Relaxed structures from a DFT study of these cases:
- Sn on Ga's site with added F near the interface of amorphous SiO2 on amorphous InGaZnO4 (model 2)
- Sn on Ga's site near the interface of amorphous SiO2 on amorphous InGaZnO4 (model 2)

They can include metastable forms and reference structures, such as a clean host or a free molecule. Learned potentials proposed many of the starting structures, and made any amorphous part.

A periodic cell (FGa19In20O150Si35SnZn20, charge +1, net moment 1 μB), relaxed in r2SCAN:
246
Lattice="11 0 0 0 11 0 0 0 26.7144" pbc="T T T"
In 8.34 5.644 0.033
In 0.119 8.932 0.031
Zn 8.965 1.04 0.162
O 6.928 1.304 0.17
O 3.555 9.043 0.168
O 7.195 3.822 0.509
Zn 10.596 3.411 0.594
O 6.715 6.837 0.692
O 9.77 10.451 0.917
O 6.846 9.387 0.982
Zn 5.895 0.059 1.134
O 9.876 7.637 1.222
Ga 2.603 10.518 1.153
Zn 2.765 7.568 1.284
Zn 2.193 2.659 1.646
O 9.444 2.247 1.7
O 3.998 6.16 1.686
O 1.431 9.206 1.805
O 0.815 4.154 2.017
O 9.023 5.157 2.011
O 4.259 10.908 1.978
O 1.623 0.895 2.116
Zn 10.871 6.225 2.087
In 8.64 9.027 2.158
Zn 10.635 0.718 2.367
In 7.844 3.29 2.544
In 5.762 6.607 2.548
O 1.524 6.834 2.893
O 3.339 3.32 2.983
In 2.857 5.282 3.246
O 9.245 10.655 3.312
O 6.476 1.966 3.398
O 7.599 7.525 3.354
O 6.735 5.025 3.621
Ga 1.598 8.583 3.598
O 3.51 8.631 3.598
Ga 8.537 5.824 3.731
Ga 4.578 10.124 3.724
In 0.02 3.695 3.915
Zn 4.673 2.414 3.952
O 6.443 10.171 3.963
Zn 1.894 0.863 4.199
O 0.117 1.654 4.225
O 10.249 6.186 4.294
O 8.996 3.814 4.373
O 4.448 6.266 4.418
O 3.827 0.641 4.509
O 1.025 10.046 4.622
Ga 6.987 0.789 4.724
Zn 7.274 8.616 4.996
O 1.574 4.64 5.126
Zn 10.033 10.968 5.066
Ga 5.736 5.196 5.299
Ga 3.643 7.699 5.427
O 1.728 7.765 5.528
O 9.188 9.042 5.507
O 4.554 3.661 5.583
O 8.508 1.105 5.723
O 4.672 9.199 5.86
O 6.672 6.886 6.062
Ga 2.76 3.608 6.165
In 0.25 6.3 6.15
O 5.98 1.163 6.337
O 2.318 1.79 6.338
In 8.937 3.205 6.408
O 6.996 4.34 6.418
Ga 1.116 9.46 6.445
In 4.072 0.224 6.586
F 7.059 9.608 6.844
O 10.873 10.916 6.898
O 3.984 6.748 7.037
O 9.511 5.322 7.096
Zn 5.922 2.938 7.27
Ga 7.72 5.921 7.297
Zn 5.535 8.032 7.331
Ga 0.796 1.44 7.431
O 10.816 2.998 7.363
O 2.53 10.031 7.429
Zn 7.572 0.618 7.541
O 0.01 8.309 7.545
Sn 9.126 9.079 7.463
O 2.873 4.125 7.905
O 7.951 2.433 8.163
O 1.071 6.047 8.204
O 8.277 7.503 8.342
Ga 2.983 5.979 8.359
Zn 10.93 4.497 8.647
O 4.38 0.685 8.658
O 8.435 10.36 8.803
Zn 3.258 2.518 8.928
O 7.146 5.397 9.036
O 1.569 1.464 9.1
O 5.375 3.15 9.078
O 5.375 8.762 9.059
In 3.524 9.751 9.24
Ga 0.666 7.82 9.311
O 2.544 7.782 9.595
O 4.13 5.8 9.841
Ga 8.698 6.223 9.817
Ga 8.551 2.751 9.865
Ga 5.651 4.753 9.932
O 9.444 4.421 10.146
O 9.915 1.571 10.202
O 0.389 9.563 10.153
Zn 9.775 10.642 10.208
O 10.325 7.041 10.279
In 5.247 1.426 10.484
In 6.86 8.901 10.456
Ga 0.651 2.03 10.567
O 3.595 2.628 10.884
O 1.006 3.845 10.861
O 7.311 2.17 11.136
O 3.433 10.611 11.119
Ga 3.658 7.109 11.166
O 7.857 7.122 11.206
O 6.016 10.674 11.341
O 8.611 9.734 11.563
Ga 2.701 3.948 11.691
O 5.905 4.781 11.759
In 1.522 10.136 11.791
Zn 10.556 4.723 11.922
O 5.292 7.914 11.885
O 0.857 1.121 12.137
O 2.968 5.707 12.271
In 9.635 7.971 12.272
O 2.687 8.28 12.334
In 7.525 0.395 12.534
Zn 6.915 3.424 12.694
In 6.681 6.423 12.824
In 4.328 9.681 12.832
O 10.747 6.33 12.892
Zn 1.436 7.062 13.222
O 0.274 9.084 13.343
O 6.133 1.9 13.519
O 2.569 3.435 13.458
O 8.064 4.77 13.549
O 10.32 3.498 13.615
O 8.974 0.737 13.849
O 2.42 10.506 13.845
In 0.919 2.135 13.924
O 8.141 7.612 13.854
O 5.63 10.526 14.188
In 3.442 5.089 14.303
O 5.254 6.242 14.43
Si 1.11 9.873 14.531
Si 9.162 4.129 14.593
Si 5.587 1.037 14.792
O 0.147 0.096 15.028
O 2.146 6.519 15.101
Si 9.504 0.01 15.161
O 4.117 1.535 15.256
O 8.282 3.052 15.431
Si 8.149 8.133 15.387
O 8.938 9.526 15.356
O 4.004 8.258 15.631
Si 5.277 7.254 15.735
O 1.611 2.495 15.769
O 9.84 5.041 15.769
O 6.582 8.163 15.828
O 1.412 8.929 15.797
O 6.576 1.195 16.075
Si 2.501 7.778 16.08
Si 3.137 2.424 16.17
O 3.859 3.993 16.181
O 9.169 0.818 16.507
Si 7.973 1.895 16.51
O 8.866 7.266 16.525
O 5.064 6.235 16.975
Si 9.387 5.859 17.099
Si 4.635 4.754 17.453
O 3.162 1.948 17.698
O 2.538 7.49 17.65
O 5.91 3.901 17.862
O 8.21 5.106 17.914
O 7.982 2.458 18.017
O 10.551 6.169 18.178
O 0.743 0.778 18.428
Si 7.39 3.861 18.527
O 3.63 4.831 18.686
Si 2.014 1.764 18.815
Si 2.564 7.908 19.215
O 1.398 3.182 19.28
O 9.86 9.765 19.272
O 2.97 9.452 19.439
Si 10.846 0.044 19.579
Si 10.847 6.537 19.737
O 1.12 7.522 19.803
O 2.885 1.07 19.997
O 3.639 7.045 20.038
O 7.355 3.879 20.132
Si 3.787 5.454 20.184
O 9.913 1.126 20.368
O 0.114 5.135 20.525
O 9.68 7.413 20.459
Si 2.548 10.584 20.53
Si 9.287 8.978 20.62
O 0.951 10.498 20.646
Si 1.252 3.984 20.679
O 5.246 5.246 20.77
O 7.697 9.033 20.988
O 2.643 4.737 21.062
Si 6.499 4.459 21.38
Si 9.383 0.58 21.81
O 0.983 2.85 21.801
O 7.761 0.524 21.92
O 9.818 9.97 21.853
O 3.194 10.405 21.97
O 7.388 5.489 22.218
Si 7.246 9.992 22.248
O 5.9 3.258 22.275
O 5.66 9.824 22.359
O 10.031 1.504 22.963
Si 4.394 10.569 23.012
Si 0.463 2.237 23.192
O 4.847 1.083 23.313
O 9.655 4.981 23.406
O 8.855 7.396 23.388
Si 8.292 5.871 23.495
Si 5.306 2.59 23.596
O 7.866 9.723 23.737
O 1.384 1.174 24.026
O 3.955 3.322 24.183
O 0.49 3.448 24.252
O 0.974 5.98 24.329
Si 8.897 8.658 24.4
O 3.881 9.91 24.388
Si 10.804 4.868 24.511
O 6.447 2.705 24.757
O 3.257 7.331 24.834
O 7.537 5.599 24.871
O 10.339 9.172 24.857
Si 2.116 6.333 25.42
Si 4.023 8.66 25.386
O 5.612 8.353 25.463
Si 1.198 1.21 25.649
Si 3.461 3.466 25.71
O 8.193 8.171 25.809
O 2.811 4.923 25.935
O 10.23 4.864 26.053
O 10.755 1.737 26.172
O 2.321 2.362 26.253
O 1.59 10.78 26.285
Si 6.325 2.761 26.37
Si 6.766 8.218 26.55
O 4.727 3.047 26.675
O 1.384 7.089 26.65

A periodic cell (FGa19In20O150Si35SnZn20), relaxed in HSE06:
246
Lattice="11 0 0 0 11 0 0 0 26.7144" pbc="T T T"
O 6.954 1.274 0.029
Zn 9.01 1.036 0.117
In 0.091 9.017 0.068
O 3.63 9.105 0.125
O 7.178 3.779 0.437
Zn 10.64 3.454 0.557
O 6.757 6.814 0.657
O 6.925 9.367 0.937
Zn 5.908 10.976 0.893
O 9.82 10.512 0.972
Ga 2.604 10.613 1.071
Zn 2.812 7.633 1.245
O 9.95 7.801 1.373
O 9.451 2.295 1.623
Zn 2.272 2.732 1.707
O 4.071 6.254 1.676
O 4.284 0.094 1.778
O 1.545 9.257 1.766
O 0.867 4.216 1.937
O 8.975 5.184 1.89
Zn 0 6.343 2.027
O 1.675 0.964 2.066
Zn 10.648 0.82 2.328
In 8.681 9.183 2.264
In 7.878 3.334 2.495
In 5.839 6.633 2.527
O 1.665 6.932 2.896
O 3.504 3.417 2.953
In 2.978 5.364 3.257
O 6.602 1.969 3.366
O 7.639 7.58 3.413
Ga 4.606 10.366 3.467
O 6.767 5.059 3.601
Ga 8.58 5.85 3.622
Ga 1.76 8.705 3.59
O 3.665 8.817 3.645
O 8.997 10.795 3.554
In 0.047 3.863 3.841
O 6.401 10.192 3.785
Zn 4.828 2.478 3.987
O 10.371 6.075 4.037
O 0.224 1.833 4.114
Zn 1.97 0.957 4.212
O 9.02 3.873 4.294
Ga 7.438 0.653 4.381
O 4.564 6.362 4.405
O 3.913 0.724 4.496
O 1.112 10.168 4.547
Zn 6.741 8.569 4.947
Zn 10.245 0.311 5.003
O 1.67 4.702 5.044
Ga 5.806 5.219 5.317
Ga 3.791 7.794 5.446
O 1.923 7.88 5.45
O 4.601 3.729 5.581
O 8.609 1.29 5.696
In 0.323 6.487 5.861
O 10.378 8.404 5.912
O 5.055 9.085 5.975
Ga 2.802 3.658 6.136
O 6.726 6.844 6.106
F 7.944 9.595 6.177
O 2.342 1.863 6.307
O 6.119 1.075 6.369
In 8.983 3.273 6.362
O 7.064 4.332 6.429
Ga 1.068 9.478 6.412
In 4.277 0.154 6.537
O 10.955 0.044 6.797
O 9.595 5.373 6.87
O 4.085 6.718 7.008
O 2.706 9.938 7.225
Zn 6.078 2.844 7.266
Ga 7.85 5.931 7.278
Zn 7.77 0.607 7.414
Ga 0.831 1.541 7.406
O 10.835 3.091 7.397
Zn 5.625 7.839 7.494
Sn 9.396 8.949 7.53
O 1.227 6.295 7.836
O 2.813 4.133 7.909
O 8.036 2.427 8.188
O 0.272 8.943 8.243
Zn 0.015 4.791 8.33
Ga 3.033 5.979 8.278
O 8.403 7.459 8.348
O 4.326 0.666 8.653
O 8.464 10.277 8.671
Zn 3.231 2.498 8.905
O 5.39 3.141 9.034
O 7.139 5.438 8.987
O 1.543 1.425 9.099
O 5.383 8.813 9.062
In 3.453 9.728 9.154
Ga 0.648 7.603 9.417
O 2.501 7.753 9.737
O 4.167 5.834 9.786
O 10.521 6.159 9.755
Ga 8.534 2.598 9.931
Ga 5.655 4.741 9.881
Ga 8.67 5.986 9.931
O 9.896 1.397 10.232
Zn 9.621 10.487 10.252
In 5.263 1.41 10.39
In 6.755 8.842 10.545
Ga 0.617 1.914 10.59
O 8.991 4.23 10.658
O 10.892 8.975 10.819
O 3.626 2.604 10.863
O 0.958 3.68 11.025
O 7.234 1.976 11.146
O 3.188 10.447 11.052
Ga 3.634 7.055 11.197
O 7.995 7.122 11.22
O 5.791 10.634 11.392
O 8.366 9.744 11.63
Ga 2.675 3.84 11.73
O 5.978 4.773 11.7
Zn 10.471 4.646 11.926
O 5.308 7.842 11.887
In 1.403 9.958 11.897
O 0.817 0.991 12.173
O 2.991 5.611 12.25
In 9.608 8.091 12.377
O 2.725 8.196 12.467
In 7.33 0.328 12.634
Zn 6.978 3.385 12.597
O 10.741 6.383 12.658
In 6.736 6.364 12.817
In 4.263 9.696 12.772
Zn 1.358 7.06 13.305
O 2.598 3.392 13.515
O 6.144 1.955 13.603
O 0.291 8.966 13.589
O 10.3 3.439 13.681
O 8.017 4.699 13.661
O 8.871 0.558 13.903
In 0.919 2.101 13.908
O 8.148 7.568 13.897
O 2.395 10.482 13.894
O 5.58 10.56 14.148
In 3.437 5.103 14.281
O 5.26 6.232 14.413
Si 9.141 4.047 14.654
Si 1.133 9.87 14.668
Si 5.555 1.052 14.813
O 0.118 0.077 15.088
O 2.136 6.525 15.129
Si 9.478 10.916 15.213
O 4.088 1.532 15.271
Si 8.145 8.066 15.437
O 8.316 2.961 15.524
O 9.018 9.4 15.457
Si 5.293 7.228 15.723
O 4.022 8.224 15.66
O 1.584 2.466 15.768
O 9.844 4.989 15.794
O 6.572 8.171 15.822
O 1.494 8.979 15.957
O 6.529 1.133 16.112
Si 2.53 7.762 16.123
Si 3.109 2.438 16.159
O 3.838 4.003 16.177
O 9.107 0.691 16.568
Si 7.938 1.79 16.557
O 8.759 7.144 16.584
O 5.122 6.199 16.958
Si 9.384 5.776 17.132
Si 4.654 4.735 17.438
O 3.162 1.968 17.688
O 2.595 7.409 17.677
O 5.92 3.862 17.831
O 8.272 4.967 17.968
O 7.922 2.332 18.07
O 10.553 6.156 18.178
O 0.755 0.787 18.42
Si 7.377 3.763 18.535
O 3.674 4.846 18.686
Si 2.023 1.769 18.803
Si 2.582 7.898 19.215
O 1.417 3.191 19.265
O 9.88 9.767 19.257
O 2.99 9.445 19.398
Si 10.866 0.042 19.565
Si 10.865 6.545 19.725
O 1.122 7.546 19.774
O 2.9 1.062 19.973
O 7.321 3.799 20.131
O 3.627 7.05 20.083
Si 3.816 5.462 20.183
O 9.937 1.124 20.352
O 9.701 7.421 20.445
O 0.163 5.155 20.516
Si 2.572 10.573 20.494
Si 9.314 8.986 20.605
O 0.978 10.487 20.617
Si 1.285 3.991 20.662
O 5.285 5.293 20.747
O 7.729 9.043 20.973
O 2.685 4.718 21.051
Si 6.503 4.455 21.355
Si 9.412 0.588 21.794
O 0.996 2.855 21.767
O 9.847 9.979 21.831
O 7.795 0.524 21.915
O 3.235 10.369 21.92
O 7.443 5.47 22.143
O 5.852 3.28 22.233
Si 7.294 9.992 22.244
O 5.708 9.839 22.336
O 10.05 1.527 22.934
Si 4.424 10.564 22.968
Si 0.479 2.263 23.164
O 4.825 1.092 23.25
O 8.872 7.4 23.331
O 9.702 5.013 23.351
Si 8.324 5.874 23.427
Si 5.273 2.598 23.547
O 7.915 9.712 23.726
O 1.401 1.203 23.983
O 3.933 3.332 24.134
O 0.518 3.485 24.201
O 1.012 6.005 24.317
O 3.939 9.896 24.341
Si 8.949 8.634 24.377
Si 10.834 4.903 24.472
O 6.432 2.709 24.677
O 7.532 5.578 24.769
O 3.296 7.344 24.837
O 10.38 9.132 24.848
Si 2.143 6.359 25.422
O 5.675 8.357 25.448
Si 4.085 8.666 25.364
Si 1.211 1.256 25.607
Si 3.463 3.477 25.668
O 8.252 8.103 25.771
O 2.851 4.947 25.908
O 10.225 4.892 25.989
O 10.768 1.779 26.105
O 2.324 2.396 26.204
O 1.595 10.818 26.219
Si 6.324 2.726 26.291
Si 6.839 8.19 26.527
O 4.734 3.021 26.6
In 8.285 5.548 26.649
O 1.406 7.111 26.646

A periodic cell (Ga20In20O150Si35Zn20), relaxed in r2SCAN:
245
Lattice="11 0 0 0 11 0 0 0 26.7144" pbc="T T T"
O 6.968 1.295 0.059
In 0.074 9.037 0.092
Zn 9.009 1.047 0.152
O 3.606 9.12 0.162
O 7.176 3.809 0.451
Zn 10.64 3.463 0.574
O 6.734 6.83 0.664
Zn 5.929 0.024 0.96
O 6.916 9.393 0.971
O 9.821 10.539 1.043
Ga 2.597 10.624 1.089
Zn 2.767 7.651 1.275
O 9.91 7.798 1.375
O 9.461 2.307 1.653
Zn 2.264 2.747 1.713
O 4.019 6.262 1.671
O 4.284 0.101 1.804
O 1.517 9.279 1.792
O 0.868 4.245 1.946
O 8.984 5.193 1.91
Zn 10.97 6.337 2.021
O 1.683 0.98 2.091
In 8.665 9.19 2.313
Zn 10.664 0.844 2.363
In 7.859 3.325 2.506
In 5.801 6.612 2.518
O 3.525 3.442 2.917
O 1.619 6.953 2.906
In 2.934 5.376 3.277
O 6.567 1.942 3.359
O 7.608 7.566 3.428
Ga 4.573 10.354 3.485
O 6.737 5.04 3.6
Ga 8.557 5.843 3.645
Ga 1.678 8.717 3.619
O 3.59 8.833 3.716
O 8.909 10.765 3.651
O 6.368 10.155 3.841
In 0.042 3.885 3.865
Zn 4.801 2.486 3.961
O 0.204 1.84 4.126
O 10.344 6.104 4.059
Zn 1.946 0.969 4.261
O 8.999 3.882 4.31
O 4.556 6.393 4.425
O 3.894 0.735 4.495
Ga 7.353 0.674 4.476
O 1.027 10.185 4.563
Zn 6.653 8.505 4.91
Zn 10.23 0.271 5.02
O 1.681 4.71 5.038
Ga 5.784 5.214 5.32
Ga 3.712 7.825 5.482
O 1.813 7.909 5.486
O 4.606 3.71 5.586
O 8.643 1.295 5.714
In 0.175 6.582 5.919
O 10.101 8.475 5.973
O 5.064 9.078 6.001
Ga 2.803 3.688 6.145
O 6.749 6.888 6.124
O 6.197 0.999 6.287
O 2.378 1.88 6.306
In 9.007 3.287 6.383
O 7.05 4.347 6.428
In 4.278 0.158 6.526
Ga 0.968 9.519 6.482
O 10.987 0.127 6.811
O 9.584 5.364 6.903
O 4.054 6.716 6.997
Zn 6.111 2.798 7.229
O 2.695 9.91 7.193
Ga 7.844 5.94 7.307
Zn 7.907 0.574 7.413
Ga 0.876 1.576 7.42
O 10.858 3.112 7.439
Zn 5.61 7.804 7.505
Ga 9.434 8.761 7.66
O 1.194 6.315 7.83
O 2.779 4.159 7.923
O 8.022 2.398 8.168
O 0.222 8.924 8.224
Ga 3.004 6.014 8.3
Zn 0.067 4.776 8.388
O 8.449 7.403 8.429
O 8.456 10.116 8.487
O 4.367 0.642 8.611
Zn 3.272 2.529 8.894
O 5.375 3.109 8.979
O 7.138 5.388 8.996
O 1.615 1.411 9.1
O 5.367 8.769 9.061
In 3.45 9.721 9.128
Ga 0.652 7.601 9.408
O 2.527 7.722 9.691
O 4.18 5.807 9.776
O 10.576 6.124 9.819
Ga 8.562 2.577 9.907
Ga 5.654 4.695 9.872
Ga 8.699 5.978 9.905
O 9.918 1.335 10.112
Zn 9.661 10.41 10.067
In 5.276 1.376 10.378
In 6.815 8.802 10.479
Ga 0.619 1.897 10.552
O 9.022 4.203 10.634
O 10.933 8.948 10.782
O 3.662 2.609 10.852
O 0.968 3.672 10.971
O 3.225 10.473 11.027
O 7.259 1.964 11.117
Ga 3.671 7.042 11.176
O 8.027 7.091 11.221
O 5.832 10.595 11.359
O 8.43 9.747 11.532
Ga 2.68 3.836 11.701
O 5.967 4.739 11.695
Zn 10.503 4.664 11.886
O 5.34 7.822 11.863
In 1.425 9.969 11.867
O 0.801 0.988 12.143
O 2.979 5.614 12.231
In 9.638 8.088 12.355
O 2.745 8.196 12.427
In 7.382 0.304 12.587
Zn 7.006 3.37 12.577
O 10.755 6.365 12.695
In 6.755 6.348 12.799
In 4.303 9.679 12.75
Zn 1.397 7.042 13.267
O 2.609 3.371 13.484
O 6.168 1.938 13.567
O 8.037 4.707 13.625
O 0.314 8.972 13.56
O 10.317 3.442 13.652
O 8.915 0.572 13.864
In 0.925 2.087 13.893
O 8.164 7.589 13.875
O 2.426 10.488 13.867
O 5.623 10.539 14.134
In 3.456 5.084 14.26
O 5.278 6.228 14.396
Si 9.162 4.058 14.626
Si 1.161 9.871 14.642
Si 5.585 1.04 14.788
O 0.151 0.086 15.066
O 2.153 6.517 15.114
Si 9.508 10.932 15.188
O 4.112 1.514 15.254
Si 8.164 8.08 15.419
O 9.033 9.422 15.443
O 8.317 2.979 15.494
O 4.037 8.226 15.643
Si 5.31 7.227 15.707
O 1.602 2.465 15.755
O 9.861 4.994 15.779
O 6.59 8.172 15.811
O 1.509 8.979 15.936
O 6.558 1.132 16.091
Si 3.13 2.421 16.143
Si 2.543 7.758 16.107
O 3.864 3.987 16.159
O 9.147 0.723 16.538
Si 7.962 1.807 16.535
O 8.789 7.161 16.565
O 5.138 6.196 16.946
Si 9.395 5.784 17.117
Si 4.663 4.731 17.425
O 3.171 1.955 17.678
O 2.604 7.415 17.668
O 5.92 3.855 17.85
O 8.266 4.985 17.947
O 7.947 2.346 18.053
O 10.559 6.153 18.178
O 0.748 0.78 18.411
Si 7.391 3.77 18.532
O 3.659 4.846 18.659
Si 2.022 1.765 18.79
O 1.412 3.189 19.25
Si 2.584 7.9 19.209
O 9.865 9.763 19.268
O 2.994 9.447 19.406
Si 10.857 0.04 19.562
Si 10.867 6.545 19.728
O 1.121 7.554 19.771
O 2.892 1.067 19.973
O 7.355 3.8 20.135
O 3.629 7.043 20.075
Si 3.821 5.453 20.161
O 9.931 1.126 20.356
O 0.171 5.154 20.522
O 9.699 7.414 20.459
Si 2.565 10.577 20.5
Si 9.306 8.98 20.624
O 0.969 10.484 20.616
Si 1.291 3.983 20.655
O 5.301 5.28 20.703
O 2.7 4.7 21.041
O 7.719 9.035 21
Si 6.516 4.461 21.348
Si 9.406 0.591 21.803
O 1.003 2.843 21.761
O 9.843 9.98 21.85
O 7.785 0.528 21.923
O 3.215 10.383 21.937
O 7.44 5.491 22.145
O 5.856 3.299 22.242
Si 7.273 9.998 22.261
O 5.686 9.847 22.357
O 10.045 1.535 22.942
Si 4.402 10.581 22.988
Si 0.482 2.263 23.165
O 4.813 1.111 23.259
O 9.701 5.016 23.355
Si 8.325 5.885 23.435
O 8.88 7.414 23.352
Si 5.27 2.617 23.558
O 7.891 9.723 23.747
O 1.397 1.199 23.993
O 3.93 3.354 24.151
O 0.532 3.493 24.199
O 1.009 6.022 24.328
Si 8.936 8.655 24.396
O 3.909 9.922 24.368
Si 10.837 4.907 24.476
O 6.432 2.72 24.691
O 7.531 5.586 24.781
O 3.285 7.36 24.879
O 10.363 9.179 24.868
Si 4.067 8.693 25.396
Si 2.127 6.369 25.451
O 5.662 8.4 25.471
Si 1.198 1.257 25.619
Si 3.453 3.485 25.689
O 8.241 8.116 25.793
O 2.828 4.951 25.938
O 10.233 4.893 26
O 10.751 1.787 26.116
O 2.316 2.393 26.218
O 1.573 10.817 26.24
Si 6.326 2.747 26.307
O 4.731 3.027 26.62
Si 6.825 8.22 26.551
In 8.301 5.589 26.666
O 1.37 7.118 26.672
